Relaxed point defects in Pb4Zr3TiO12 (Pm)

Each is one defect in a periodic cell, named by the atoms that it adds and removes. Nearby atoms may have rearranged, and its site needn't be the most stable one. Unless it was free, the lattice is the bulk crystal's, which may come from another functional.

O in place of one Pb atom (O49Pb15Ti4Zr12, charge +1, atomic moments summing to 0.9 μB), loosely relaxed in r2SCAN:
80
Lattice="8.3105 0 5.8362 8.5351 0 -5.8078 0 11.5918 0" pbc="T T T"
O 7.134 4.468 -4.608
O 6.952 7.344 -4.406
O 8.831 0.188 -3.427
Zr 6.588 0.014 -3.247
Ti 10.592 5.756 -3.247
Zr 10.896 11.559 -3.166
Ti 6.699 5.961 -3.122
O 8.844 5.954 -3.055
Pb 8.484 8.724 -3.095
Pb 8.58 2.885 -2.943
O 10.817 4.169 -2.122
O 6.817 4.356 -1.997
O 6.746 1.505 -1.861
O 11.008 9.889 -1.947
O 6.827 10.026 -1.918
O 2.667 1.477 -1.804
O 11.251 1.443 -1.735
O 6.614 7.125 -1.722
O 11.21 6.82 -1.64
O 8.81 2.857 -0.501
Zr 15.043 3 -0.464
O 8.763 8.496 -0.51
Zr 2.236 2.959 -0.364
Zr 6.478 2.991 -0.396
Zr 10.798 2.986 -0.363
O 4.495 3.165 -0.404
O 13.025 3.816 -0.35
O 4.489 8.739 -0.353
Zr 2.296 8.608 -0.257
Zr 6.502 8.701 -0.283
Zr 10.725 8.69 -0.304
Pb 8.407 5.891 -0.178
O 12.997 8.118 -0.226
Zr 15.09 8.488 -0.24
Pb 4.181 5.754 -0.055
Pb 4.121 11.563 -0.12
Pb 8.362 0.093 -0.049
Pb 12.771 0.058 0.005
O 15.886 4.994 0.073
Pb 12.386 5.916 0.116
O 2.296 10.337 0.873
O 6.735 1.508 1.049
O 14.801 1.457 0.959
O 2.434 4.521 1.046
O 6.843 4.503 0.959
O 10.896 10.215 0.972
O 15.24 10.169 1.007
O 6.814 10.253 0.994
O 11.188 1.547 1.087
O 2.576 1.556 1.111
O 10.819 4.571 1.059
O 6.765 7.232 1.144
O 10.893 7.198 1.265
O 2.507 7.274 1.342
O 13.198 5.711 2.153
O 4.65 5.738 2.341
O 4.456 11.47 2.293
O 8.691 0.155 2.431
O 12.902 11.405 2.442
Pb 8.251 2.861 2.509
Pb 4.1 3.078 2.548
Zr 10.703 0.008 2.633
Ti 6.485 5.732 2.577
O 8.683 5.887 2.58
Pb 12.547 3.099 2.709
Ti 10.444 5.826 2.718
Zr 6.43 11.516 2.653
Pb 4.32 8.214 2.842
Pb 8.3 8.496 2.8
Pb 12.503 8.651 2.813
O 6.611 4.157 3.548
O 10.837 4.334 3.818
O 6.431 1.508 3.948
O 6.54 7.16 3.868
O 10.836 10.004 3.903
O 10.915 7.146 4.003
O 6.556 9.98 3.96
O 8.622 8.582 5.294
O 8.566 2.695 5.366
Pb 8.369 11.567 5.777

O in place of one Pb atom (O49Pb15Ti4Zr12, charge -1, atomic moments summing to 0.9 μB), loosely relaxed in r2SCAN:
80
Lattice="8.3105 0 5.8362 8.5351 0 -5.8078 0 11.5918 0" pbc="T T T"
O 6.938 7.306 -4.582
O 6.826 1.655 -4.52
O 8.938 10.765 -3.91
O 8.918 5.664 -3.362
Zr 6.476 0.001 -3.294
Ti 6.484 5.78 -3.252
Ti 10.72 5.767 -3.25
Zr 10.935 11.578 -3.286
Pb 8.442 3.078 -3.062
Pb 8.467 8.381 -2.956
O 8.752 0.185 -2.931
O 6.668 4.27 -2.067
O 10.814 7.329 -2.083
O 6.72 9.919 -2.056
O 11.003 1.645 -1.99
O 11.066 4.504 -1.858
O 6.906 7.071 -1.841
O 11.139 10.179 -1.792
O 6.734 1.36 -1.68
O 8.725 3.101 -0.553
O 4.547 8.431 -0.564
O 12.952 8.364 -0.555
O 4.489 2.905 -0.485
O 8.75 8.725 -0.511
O 12.953 2.961 -0.447
Zr 2.267 2.896 -0.311
Zr 6.506 2.934 -0.332
Zr 10.737 2.933 -0.325
Zr 14.99 2.87 -0.251
Zr 10.782 8.645 -0.328
Zr 2.303 8.686 -0.328
Zr 6.523 8.664 -0.337
Zr 14.961 8.757 -0.271
Pb 8.325 0.053 -0.116
Pb 12.653 5.737 -0.083
Pb 4.13 5.772 -0.144
Pb 4.323 11.56 -0.098
Pb 12.573 11.564 -0.114
Pb 8.431 5.806 -0.013
O 6.516 10.335 0.838
O 2.41 1.322 0.917
O 10.763 1.331 0.916
O 14.59 10.286 0.927
O 6.696 4.535 1.027
O 15.071 4.61 0.999
O 2.465 7.068 0.981
O 10.886 7.095 1.029
O 6.843 1.544 1.136
O 2.86 10.054 1.066
O 11.081 10.109 1.082
O 2.576 4.363 1.166
O 10.976 4.378 1.173
O 6.818 7.262 1.179
O 4.503 0.201 2.393
O 8.641 11.399 2.391
O 12.82 0.255 2.526
O 8.815 5.714 2.476
O 4.582 5.927 2.487
O 13.011 5.924 2.489
Zr 10.635 0.007 2.631
Ti 6.374 5.799 2.609
Ti 10.615 5.787 2.612
Zr 6.531 0.008 2.674
Pb 4.182 3.008 2.832
Pb 8.292 3.04 2.782
Pb 12.533 2.955 2.808
Pb 4.196 8.513 2.764
Pb 8.342 8.51 2.838
Pb 12.549 8.579 2.764
O 10.706 1.684 3.809
O 6.572 4.339 3.805
O 10.782 7.293 3.807
O 6.498 9.894 3.777
O 6.68 1.525 4.001
O 10.94 4.51 3.991
O 6.758 7.106 3.964
O 10.972 10.125 4.003
O 8.587 3.201 5.366
O 8.6 8.686 5.373
Pb 8.269 5.824 5.667

O in place of one Pb atom (O49Pb15Ti4Zr12, charge -3, atomic moments summing to 0.9 μB), loosely relaxed in r2SCAN:
80
Lattice="8.3105 0 5.8362 8.5351 0 -5.8078 0 11.5918 0" pbc="T T T"
O 6.901 7.22 -4.693
O 7.781 10.103 -4.681
O 8.919 5.833 -3.387
Zr 6.708 11.474 -3.391
Zr 10.762 0.007 -3.222
Ti 6.533 5.763 -3.202
Ti 10.73 5.765 -3.225
O 8.8 0.319 -3.017
Pb 4.54 2.609 -2.986
Pb 8.494 2.752 -2.993
Pb 8.56 8.382 -3.015
O 10.96 4.397 -1.955
O 10.926 7.231 -1.971
O 6.658 1.601 -1.943
O 11.074 1.609 -1.908
O 6.752 4.423 -1.914
O 6.826 7.201 -1.913
O 6.789 10.078 -1.878
O 11.065 10.138 -1.816
O 12.994 8.366 -0.601
O 4.53 2.94 -0.482
O 8.746 2.897 -0.542
O 12.953 3.048 -0.466
O 4.53 8.593 -0.434
O 8.782 8.572 -0.387
Zr 2.301 2.938 -0.338
Zr 14.987 2.922 -0.271
Zr 6.549 2.986 -0.32
Zr 10.781 3.006 -0.284
Zr 2.33 8.719 -0.305
Zr 6.535 8.695 -0.33
Zr 10.802 8.665 -0.315
Pb 4.076 5.856 -0.198
Zr 15.065 8.81 -0.208
Pb 8.374 0.082 -0.111
Pb 12.592 0.066 -0.103
Pb 4.307 0.072 0.044
Pb 8.444 5.879 0.014
Pb 12.764 5.866 0.015
O 6.719 1.416 0.965
O 10.878 1.423 0.986
O 2.495 10.232 1.019
O 6.657 10.235 0.988
O 11.064 10.194 1.03
O 2.554 1.498 1.069
O 15.021 1.518 1.113
O 2.543 4.47 1.077
O 6.791 4.453 1.128
O 10.879 4.523 1.086
O 15.103 4.527 1.078
O 2.503 7.156 1.05
O 6.768 7.161 1.1
O 14.058 10.131 1.071
O 11.047 7.232 1.159
O 8.684 0.031 2.379
O 4.515 0.115 2.389
O 4.567 5.883 2.502
O 8.866 5.914 2.473
O 13.039 5.858 2.468
Zr 10.699 0.013 2.645
O 12.877 0.285 2.566
Ti 6.36 5.815 2.612
Ti 10.682 5.761 2.64
Zr 6.551 0.004 2.671
Pb 4.124 2.915 2.784
Pb 8.317 3.052 2.843
Pb 8.38 8.442 2.816
Pb 12.557 8.565 2.752
Pb 4.285 8.445 2.878
O 6.625 1.676 3.845
O 6.64 7.237 3.846
O 10.807 1.575 3.946
O 6.685 4.458 3.882
O 10.967 7.179 3.935
O 6.577 10.036 3.933
O 10.882 10.012 3.896
O 10.849 4.468 3.967
O 8.658 8.408 5.194
O 8.604 3.1 5.331
Pb 8.304 5.831 5.752

Zr in place of one O atom (O47Pb16Ti4Zr13, charge +2), loosely relaxed in r2SCAN:
80
Lattice="8.3105 0 5.8362 8.5351 0 -5.8078 0 11.5918 0" pbc="T T T"
Pb 8.68 5.662 -5.432
O 6.879 1.528 -4.681
O 6.761 7.312 -4.548
O 8.803 0.029 -3.489
Ti 11.166 5.809 -3.421
Pb 8.586 2.401 -3.329
Ti 6.396 5.805 -3.273
Zr 6.521 11.533 -3.224
Zr 10.851 11.503 -3.22
Pb 8.523 8.488 -3.033
O 6.866 4.406 -2.054
Zr 9.019 5.198 -1.995
O 6.71 9.908 -2.047
O 10.874 1.498 -1.901
O 11.008 4.36 -1.882
O 10.246 6.945 -1.916
O 11.013 9.935 -1.949
O 6.925 1.441 -1.823
O 7.125 7.013 -1.845
O 4.62 2.907 -0.564
O 8.787 3.381 -0.577
O 12.895 8.368 -0.619
O 4.533 8.52 -0.591
O 12.909 2.807 -0.451
Pb 4.232 5.84 -0.453
Zr 6.631 3.028 -0.375
Zr 6.526 8.672 -0.351
Zr 2.319 2.927 -0.347
Zr 10.76 2.938 -0.276
Zr 14.923 2.969 -0.293
Zr 10.714 8.598 -0.33
Zr 14.931 8.593 -0.262
Zr 2.34 8.686 -0.318
O 8.695 8.84 -0.33
Pb 12.604 0.024 -0.068
Pb 4.305 0.07 -0.067
Pb 12.644 5.719 -0.058
Pb 8.447 11.482 -0.099
Pb 8.361 6.077 0.559
O 14.958 10.347 0.841
O 6.47 10.351 0.804
O 2.616 10.268 0.914
O 10.74 1.321 0.952
O 2.743 4.461 1.041
O 14.794 4.596 0.998
O 11.031 10.119 0.977
O 2.531 1.498 1.067
O 6.899 1.579 1.085
O 2.53 7.209 1.08
O 11.006 4.371 1.227
O 6.698 4.513 1.169
O 10.87 7.134 1.16
O 6.614 7.286 1.272
O 4.488 0.127 2.4
O 12.845 0.14 2.414
O 8.643 11.307 2.366
Zr 6.528 0.062 2.576
Zr 10.654 11.58 2.596
Pb 4.075 2.816 2.744
Pb 8.236 3.118 2.691
O 8.824 5.7 2.672
Ti 10.688 5.771 2.688
O 12.888 5.929 2.673
Pb 12.475 8.583 2.729
Pb 12.571 2.92 2.805
Ti 6.315 5.82 2.816
Pb 4.493 8.737 2.794
O 4.511 5.988 2.881
Pb 8.419 8.691 2.935
O 6.485 9.943 3.769
O 10.766 1.558 3.908
O 6.534 4.265 3.856
O 10.851 9.993 3.858
O 6.768 1.447 4.045
O 11.005 4.415 3.987
O 6.699 7.185 4.006
O 10.856 7.183 3.967
O 8.583 8.868 5.368
O 8.618 3.145 5.626
Pb 8.255 11.499 5.682

Zr in place of one O atom (O47Pb16Ti4Zr13, charge +4), loosely relaxed in r2SCAN:
80
Lattice="8.3105 0 5.8362 8.5351 0 -5.8078 0 11.5918 0" pbc="T T T"
Pb 8.748 5.627 -5.528
O 6.738 7.3 -4.543
O 8.781 0.001 -3.511
Pb 8.57 2.408 -3.389
Ti 6.37 5.791 -3.387
Ti 11.198 5.871 -3.418
Zr 6.538 11.507 -3.194
Zr 10.832 11.505 -3.205
O 4.606 5.933 -3.104
Pb 8.606 8.478 -3.008
O 6.894 4.313 -2.141
O 10.81 4.352 -2.05
O 6.696 9.826 -2.062
O 7.376 6.78 -1.986
O 10.25 6.832 -1.956
O 10.975 9.9 -1.97
O 10.86 1.488 -1.876
Zr 8.854 5.136 -1.913
O 6.935 1.389 -1.775
O 8.784 3.441 -0.562
O 12.888 8.422 -0.615
O 4.55 8.486 -0.563
O 4.616 2.949 -0.543
O 12.869 2.978 -0.519
Pb 4.298 5.787 -0.485
Zr 6.615 3.002 -0.37
O 8.699 8.746 -0.357
Zr 2.316 2.94 -0.346
Zr 10.764 2.909 -0.285
Zr 14.907 2.95 -0.319
Zr 10.739 8.628 -0.295
Zr 14.926 8.586 -0.255
Zr 2.352 8.689 -0.313
Zr 6.54 8.732 -0.287
O 0.293 3.172 -0.2
Pb 4.255 0.093 -0.078
Pb 12.613 5.689 -0.101
Pb 8.465 11.559 -0.081
Pb 12.681 11.558 -0.014
Pb 8.465 6.16 0.635
O 14.917 10.348 0.838
O 6.489 10.354 0.829
O 2.597 10.288 0.904
O 10.72 1.375 0.998
O 2.711 4.535 1.013
O 14.785 4.618 0.956
O 11.024 10.149 0.975
O 2.532 1.523 1.088
O 6.93 1.572 1.086
O 15.11 1.546 1.163
O 11.006 4.408 1.197
O 6.733 4.515 1.17
O 2.469 7.25 1.175
O 10.875 7.154 1.196
O 6.657 7.284 1.288
O 4.476 0.096 2.417
O 12.848 0.111 2.427
O 8.642 11.314 2.399
Zr 6.518 0.082 2.594
Zr 10.65 11.587 2.618
Pb 4.038 2.814 2.706
Pb 8.24 3.146 2.658
O 8.829 5.737 2.73
Ti 10.701 5.786 2.717
Pb 12.557 2.889 2.779
Ti 6.333 5.825 2.796
O 4.485 5.967 2.805
Pb 12.519 8.613 2.771
Pb 4.482 8.825 2.803
Pb 8.415 8.743 2.955
O 6.495 9.959 3.786
O 6.558 4.319 3.858
O 10.859 9.985 3.872
O 6.727 1.487 4.033
O 10.794 1.535 3.957
O 11.01 4.394 3.966
O 6.665 7.165 4.015
O 10.874 7.152 4.022
O 8.587 8.854 5.386
Pb 8.262 11.444 5.693

Zr in place of one O atom (O47Pb16Ti4Zr13, charge +6), loosely relaxed in r2SCAN:
80
Lattice="8.3105 0 5.8362 8.5351 0 -5.8078 0 11.5918 0" pbc="T T T"
O 8.763 0.044 -3.49
Pb 8.502 2.347 -3.396
Ti 6.338 5.771 -3.442
Ti 11.308 5.849 -3.43
Zr 6.536 11.468 -3.155
Zr 10.83 11.52 -3.164
Pb 8.662 8.471 -3
O 7.482 6.622 -2.193
O 10.101 6.648 -2.223
O 6.836 4.239 -2.091
O 10.801 4.268 -2.053
O 6.7 9.779 -2.049
O 10.891 9.81 -2.039
Zr 8.822 4.943 -1.883
O 10.887 1.432 -1.772
O 6.945 1.367 -1.735
O 12.842 8.412 -0.657
O 4.589 8.454 -0.576
O 4.574 2.923 -0.496
O 12.898 3.026 -0.454
O 8.777 3.448 -0.476
Pb 4.232 5.881 -0.496
O 8.707 8.603 -0.418
Zr 14.939 2.947 -0.3
Zr 2.276 2.954 -0.292
Zr 6.552 3.031 -0.325
Zr 14.877 8.632 -0.27
Zr 2.338 8.694 -0.299
Zr 10.814 2.934 -0.239
Zr 6.558 8.794 -0.238
Zr 10.763 8.77 -0.237
Pb 4.172 0.145 -0.104
Pb 8.432 0.119 -0.065
Pb 12.601 5.817 -0.068
Pb 12.742 0.118 0.06
Pb 8.612 6.274 0.544
O 2.535 10.298 0.912
O 14.917 10.333 0.875
O 6.541 10.386 0.868
O 15.121 4.574 1.048
O 11.015 10.251 0.997
O 10.76 1.453 1.104
O 6.937 1.568 1.095
O 2.598 4.527 1.087
O 10.83 7.169 1.112
O 2.516 1.532 1.162
O 15.079 1.531 1.177
O 6.667 4.496 1.24
O 10.97 4.465 1.188
O 2.656 7.242 1.158
O 14.927 7.233 1.191
O 6.729 7.272 1.278
O 4.444 0.023 2.479
O 12.862 0.132 2.487
O 8.628 11.387 2.497
Zr 6.492 0.086 2.624
Zr 10.627 0.015 2.663
Pb 4.016 2.775 2.737
Pb 8.267 3.07 2.654
Ti 10.729 5.736 2.698
Ti 6.39 5.817 2.68
O 8.837 5.782 2.674
O 12.866 5.886 2.654
Pb 4.416 8.902 2.747
O 4.554 5.953 2.83
Pb 12.552 8.639 2.839
Pb 12.569 2.827 2.854
Pb 8.403 8.782 2.955
O 6.494 9.968 3.812
O 10.896 9.991 3.905
O 6.65 1.568 3.987
O 10.915 4.387 3.982
O 6.753 4.457 3.975
O 6.781 7.15 4.032
O 10.867 7.14 4.024
O 10.84 1.489 4.06
Pb 8.268 5.745 5.349
O 8.584 8.815 5.398
O 8.595 3.06 5.546
Pb 8.301 11.411 5.715

Zr in place of one O atom (O47Pb16Ti4Zr13, charge -2), loosely relaxed in r2SCAN:
80
Lattice="8.3105 0 5.8362 8.5351 0 -5.8078 0 11.5918 0" pbc="T T T"
Pb 8.779 5.769 -5.198
O 8.773 0.054 -3.548
Pb 8.472 8.382 -3.463
Ti 6.254 5.803 -3.359
Ti 11.22 5.799 -3.431
Pb 8.52 2.848 -3.198
Zr 10.773 11.54 -3.249
Zr 6.598 11.551 -3.243
O 4.437 5.676 -2.824
Zr 8.902 5.874 -2.196
O 10.907 1.589 -1.989
O 10.564 4.432 -1.958
O 7.078 4.469 -1.965
O 6.789 1.543 -1.93
O 6.9 7.113 -1.911
O 10.893 7.013 -1.783
O 10.921 10.105 -1.827
O 6.7 10.168 -1.78
O 4.594 3.056 -0.735
O 12.88 3.042 -0.6
O 4.555 8.488 -0.574
O 12.934 8.646 -0.603
Zr 6.628 2.956 -0.354
Zr 6.579 8.592 -0.379
Zr 10.672 8.605 -0.417
Zr 2.395 8.664 -0.363
Zr 2.43 2.92 -0.31
O 8.703 2.909 -0.307
Zr 10.706 2.96 -0.328
Zr 14.877 3.011 -0.306
Pb 12.552 5.899 -0.255
Pb 4.561 5.788 -0.243
Zr 15.037 8.611 -0.162
O 8.693 8.781 -0.111
Pb 8.316 11.434 -0.136
Pb 12.684 11.467 -0.098
Pb 4.421 11.478 -0.035
Pb 8.438 5.772 0.548
O 14.805 10.45 0.765
O 2.708 7.048 0.949
O 2.678 1.389 0.999
O 6.506 1.371 0.952
O 10.91 1.402 0.976
O 2.588 10.133 1.015
O 11.074 10.111 1.041
O 6.472 10.193 0.95
O 15.14 1.56 1.089
O 2.976 4.29 1.13
O 10.881 4.448 1.146
O 6.619 4.461 1.13
O 14.766 4.475 1.137
O 6.629 7.132 1.207
O 11.022 7.174 1.157
O 14.295 7.188 1.217
O 8.651 11.482 2.346
O 12.889 0.146 2.434
O 4.468 11.508 2.498
Zr 6.536 0.025 2.612
O 8.752 5.745 2.641
Pb 12.459 8.624 2.592
Zr 10.69 11.59 2.566
Pb 4.188 2.751 2.725
Pb 12.602 2.793 2.734
Ti 10.805 5.771 2.734
Ti 6.399 5.806 2.829
O 4.599 5.745 2.887
Pb 8.418 8.57 2.917
Pb 4.529 8.886 2.887
Pb 8.605 3.197 3.003
O 10.733 7.288 3.828
O 6.547 9.947 3.822
O 10.851 1.546 3.894
O 6.724 4.301 3.909
O 10.651 4.306 3.917
O 10.918 10.087 3.93
O 6.642 7.234 3.997
O 6.593 1.435 4.051
O 8.654 8.858 5.257
O 8.671 2.801 5.425
Pb 8.23 0.175 5.674

Zr in place of one O atom (O47Pb16Ti4Zr13, charge -4), loosely relaxed in r2SCAN:
80
Lattice="8.3105 0 5.8362 8.5351 0 -5.8078 0 11.5918 0" pbc="T T T"
Pb 8.806 5.76 -5.07
O 8.776 0.023 -3.558
Ti 11.262 5.726 -3.36
Pb 8.516 8.34 -3.449
Ti 6.28 5.816 -3.328
Zr 10.771 11.505 -3.257
Zr 6.578 11.589 -3.271
Pb 8.527 2.823 -3.241
O 4.484 5.572 -2.885
O 10.891 1.562 -2
O 7.093 4.4 -1.951
Zr 8.895 5.825 -2.048
O 6.63 10.059 -1.99
O 6.811 1.47 -1.86
O 10.569 4.403 -1.946
O 6.825 7.05 -1.853
O 10.893 10.122 -1.792
O 10.878 6.974 -1.728
O 4.473 8.582 -0.72
O 4.625 2.913 -0.638
O 12.887 2.923 -0.597
O 12.941 8.514 -0.589
Zr 2.381 8.647 -0.363
Zr 10.625 8.609 -0.447
Zr 6.535 8.749 -0.427
O 8.724 2.737 -0.308
Zr 2.433 2.945 -0.285
Zr 10.748 2.986 -0.328
Zr 14.893 3.015 -0.32
Zr 6.628 3.094 -0.319
Pb 8.423 0.318 -0.162
Pb 4.589 6.014 -0.199
Pb 12.604 5.992 -0.239
Zr 15.08 8.592 -0.179
Pb 4.37 0.01 -0.081
O 8.621 8.668 -0.078
Pb 12.649 11.412 -0.147
O 14.85 10.442 0.714
Pb 8.368 6.215 0.757
O 10.847 1.318 0.899
O 6.358 10.29 0.884
O 2.601 1.389 1
O 6.618 1.463 1.001
O 2.702 7.102 1.038
O 11.061 10.061 1.015
O 2.622 10.167 0.971
O 15.182 1.576 1.109
O 6.554 4.543 1.128
O 14.785 4.452 1.141
O 6.051 7.364 1.106
O 2.965 4.3 1.167
O 10.992 4.34 1.171
O 10.946 7.127 1.187
O 14.364 7.182 1.229
O 8.647 11.502 2.33
O 12.873 0.084 2.372
O 4.457 0.13 2.459
Zr 6.524 0.014 2.579
Zr 10.702 0.011 2.554
Pb 12.441 8.65 2.598
Pb 4.242 2.614 2.737
Ti 10.799 5.715 2.741
Pb 12.593 2.952 2.783
O 8.934 5.43 2.83
Ti 6.501 5.8 2.788
Pb 4.639 8.574 2.775
O 4.605 5.944 2.923
Pb 8.47 8.701 2.869
Pb 8.611 3.14 2.978
O 6.53 9.927 3.757
O 10.835 10.024 3.842
O 10.837 4.149 3.895
O 6.666 4.247 3.875
O 10.773 7.194 3.897
O 10.851 1.455 3.951
O 6.731 7.262 3.97
O 6.589 1.382 4.079
O 8.655 8.942 5.2
O 8.67 2.833 5.41
Pb 8.253 0.132 5.648

Zr in place of one O atom (O47Pb16Ti4Zr13, charge +3, atomic moments summing to 0.8 μB), loosely relaxed in r2SCAN:
80
Lattice="8.3105 0 5.8362 8.5351 0 -5.8078 0 11.5918 0" pbc="T T T"
Pb 8.723 5.631 -5.468
O 6.749 7.295 -4.548
O 8.786 0.005 -3.512
Pb 8.557 2.417 -3.37
Ti 6.384 5.778 -3.357
Ti 11.177 5.877 -3.41
Zr 6.533 11.507 -3.199
Zr 10.839 11.504 -3.207
O 4.6 5.941 -3.104
Pb 8.594 8.494 -3.008
O 6.862 4.323 -2.116
O 6.699 9.826 -2.072
Zr 8.912 5.176 -1.95
O 7.363 6.813 -1.962
O 10.988 9.906 -1.971
O 10.854 1.489 -1.885
O 10.91 4.351 -1.948
O 10.273 6.902 -1.931
O 6.928 1.385 -1.778
O 8.78 3.423 -0.577
O 12.896 8.41 -0.615
O 4.552 8.498 -0.59
O 4.61 2.924 -0.542
O 12.88 2.907 -0.481
Pb 4.261 5.82 -0.463
Zr 6.615 3.025 -0.386
O 8.699 8.766 -0.36
Zr 2.313 2.949 -0.343
Zr 10.753 2.924 -0.281
Zr 14.908 2.952 -0.314
Zr 10.738 8.613 -0.312
Zr 14.931 8.578 -0.251
Zr 2.353 8.696 -0.316
Zr 6.537 8.725 -0.295
O 0.291 3.153 -0.167
Pb 4.256 0.11 -0.082
Pb 12.617 5.681 -0.112
Pb 8.465 11.57 -0.087
Pb 12.658 11.573 -0.023
Pb 8.442 6.121 0.597
O 14.919 10.348 0.832
O 6.486 10.359 0.82
O 2.595 10.298 0.895
O 10.721 1.353 0.989
O 2.699 4.511 1.023
O 14.759 4.607 0.957
O 11.026 10.138 0.975
O 2.536 1.525 1.091
O 6.937 1.575 1.082
O 2.506 7.248 1.114
O 15.127 1.535 1.169
O 11.01 4.392 1.212
O 6.728 4.503 1.169
O 10.869 7.145 1.181
O 6.648 7.283 1.268
O 4.48 0.1 2.41
O 12.847 0.121 2.421
O 8.639 11.305 2.391
Zr 6.517 0.08 2.592
Zr 10.648 11.582 2.615
Pb 4.038 2.851 2.737
Pb 8.23 3.148 2.663
O 8.824 5.726 2.709
Ti 10.689 5.783 2.703
Pb 12.553 2.901 2.795
Ti 6.326 5.824 2.794
O 4.503 5.963 2.844
Pb 12.512 8.601 2.755
Pb 4.492 8.796 2.805
Pb 8.415 8.714 2.948
O 6.487 9.955 3.773
O 6.55 4.293 3.859
O 10.859 9.981 3.855
O 6.744 1.472 4.037
O 10.787 1.532 3.956
O 11.004 4.401 3.972
O 6.677 7.184 3.999
O 10.868 7.165 3.999
O 8.583 8.881 5.376
Pb 8.267 11.443 5.681

Zr in place of one O atom (O47Pb16Ti4Zr13, charge +5, atomic moments summing to 0.6 μB), loosely relaxed in r2SCAN:
80
Lattice="8.3105 0 5.8362 8.5351 0 -5.8078 0 11.5918 0" pbc="T T T"
O 6.749 7.281 -4.587
O 8.771 0.012 -3.503
Pb 8.555 2.388 -3.378
Ti 6.374 5.784 -3.423
Ti 11.219 5.858 -3.427
Zr 6.541 11.491 -3.177
Zr 10.827 11.512 -3.183
O 4.613 5.927 -3.137
Pb 8.616 8.469 -3.023
O 6.892 4.276 -2.144
O 7.434 6.71 -2.071
O 6.704 9.804 -2.053
O 10.82 4.323 -2.012
O 10.193 6.77 -2.046
O 10.946 9.866 -1.987
Zr 8.853 5.071 -1.859
O 6.959 1.381 -1.754
O 10.845 1.467 -1.833
O 12.87 8.4 -0.632
O 4.563 8.491 -0.569
O 4.612 2.921 -0.529
O 12.879 2.982 -0.495
O 8.779 3.445 -0.496
Pb 4.256 5.826 -0.481
Zr 6.597 3.017 -0.351
Zr 10.781 2.922 -0.26
Zr 14.912 2.922 -0.31
Zr 2.29 2.958 -0.318
Zr 14.89 8.617 -0.267
Zr 2.351 8.689 -0.307
O 8.693 8.661 -0.343
Zr 10.744 8.676 -0.267
Zr 6.545 8.771 -0.257
Pb 4.208 0.135 -0.087
Pb 8.451 0.054 -0.067
Pb 12.624 5.71 -0.114
Pb 12.68 0.035 0.025
Pb 8.524 6.241 0.634
O 6.506 10.379 0.844
O 14.896 4.618 0.946
O 2.556 10.293 0.91
O 14.925 10.342 0.857
O 10.733 1.385 1.031
O 11.017 10.174 0.988
O 2.517 1.526 1.116
O 6.941 1.569 1.084
O 2.711 4.497 1.07
O 15.107 1.543 1.177
O 11.013 4.418 1.213
O 6.675 4.518 1.222
O 10.86 7.143 1.169
O 2.565 7.238 1.164
O 6.644 7.284 1.313
O 4.456 0.064 2.442
O 12.856 0.109 2.454
O 8.634 11.337 2.454
Zr 10.641 0.006 2.641
Zr 6.499 0.079 2.605
Pb 4.011 2.8 2.708
Pb 8.249 3.102 2.657
Ti 6.316 5.819 2.724
Ti 10.741 5.771 2.696
Pb 12.568 2.868 2.829
O 8.864 5.734 2.751
Pb 12.543 8.632 2.81
Pb 4.43 8.861 2.775
O 4.491 5.951 2.853
Pb 8.422 8.8 2.954
O 6.484 9.955 3.793
O 6.694 4.415 3.944
O 10.865 9.982 3.88
O 6.69 1.537 3.989
O 10.816 1.517 4.002
O 10.998 4.398 3.99
O 10.876 7.141 4.033
O 6.746 7.118 4.058
Pb 8.263 5.704 5.439
O 8.589 8.835 5.382
O 8.596 3.144 5.557
Pb 8.308 11.414 5.722

Zr in place of one Pb atom (O48Pb15Ti4Zr13, charge +2), loosely relaxed in r2SCAN:
80
Lattice="8.3105 0 5.8362 8.5351 0 -5.8078 0 11.5918 0" pbc="T T T"
O 6.932 10.082 -4.706
O 8.814 0.292 -3.492
O 8.806 5.997 -3.339
Zr 6.587 0.017 -3.203
Zr 10.824 0.041 -3.2
Ti 6.516 5.812 -3.183
Ti 10.578 5.961 -3.222
Pb 8.378 3.034 -3.11
Pb 4.364 3.132 -2.961
Zr 12.106 3.278 -3
Pb 8.407 8.656 -2.985
O 6.627 1.706 -2.052
O 10.725 4.327 -2.015
O 6.625 7.333 -2.033
O 10.85 10.026 -1.967
O 11.128 1.654 -1.919
O 6.893 4.509 -1.825
O 2.692 7.117 -1.818
O 11.046 7.122 -1.842
O 6.87 10.164 -1.772
O 2.638 1.38 -1.657
O 12.928 3.243 -0.89
O 4.577 3.224 -0.52
O 8.715 8.439 -0.467
O 12.932 8.773 -0.488
O 8.752 2.779 -0.4
Zr 14.898 2.94 -0.376
O 4.494 8.777 -0.418
Zr 2.334 2.941 -0.327
Zr 6.579 2.922 -0.298
Zr 6.512 8.609 -0.271
Zr 10.721 8.646 -0.284
Zr 14.968 8.65 -0.281
Zr 2.307 8.711 -0.295
Zr 10.729 2.932 -0.22
Pb 4.347 0.013 -0.053
Pb 4.187 5.824 -0.137
Pb 8.438 5.785 -0.03
Pb 12.685 5.849 -0.002
Pb 8.458 11.506 -0.039
Pb 12.677 11.54 0.016
O 6.505 1.236 0.846
O 2.314 10.422 0.846
O 14.868 1.293 0.851
O 10.771 10.265 0.933
O 6.578 6.964 1.023
O 15.007 7.027 1.009
O 11.104 1.474 1.104
O 10.934 4.499 1.091
O 6.86 10.055 1.112
O 6.968 4.274 1.239
O 15.12 4.313 1.184
O 2.554 4.409 1.242
O 2.568 7.178 1.168
O 11.05 7.231 1.211
O 2.999 1.781 1.33
O 8.691 0.187 2.378
O 4.477 11.271 2.401
O 12.89 11.361 2.421
O 8.852 5.958 2.484
O 4.709 5.098 2.6
O 13.015 5.64 2.567
Ti 6.442 5.657 2.637
Ti 10.636 5.834 2.646
Zr 6.5 11.585 2.614
Zr 10.701 11.59 2.659
Pb 8.419 2.973 2.781
Pb 8.342 8.531 2.815
Pb 12.561 8.601 2.837
Pb 4.221 8.748 2.871
O 6.616 1.658 3.771
O 6.523 7.181 3.812
O 10.725 9.906 3.82
O 10.769 4.342 3.935
O 6.999 4.456 4.025
O 6.712 10.075 3.986
O 8.609 8.405 5.327
O 8.644 2.722 5.545
Pb 8.293 0.072 5.739
Pb 8.243 5.821 5.688
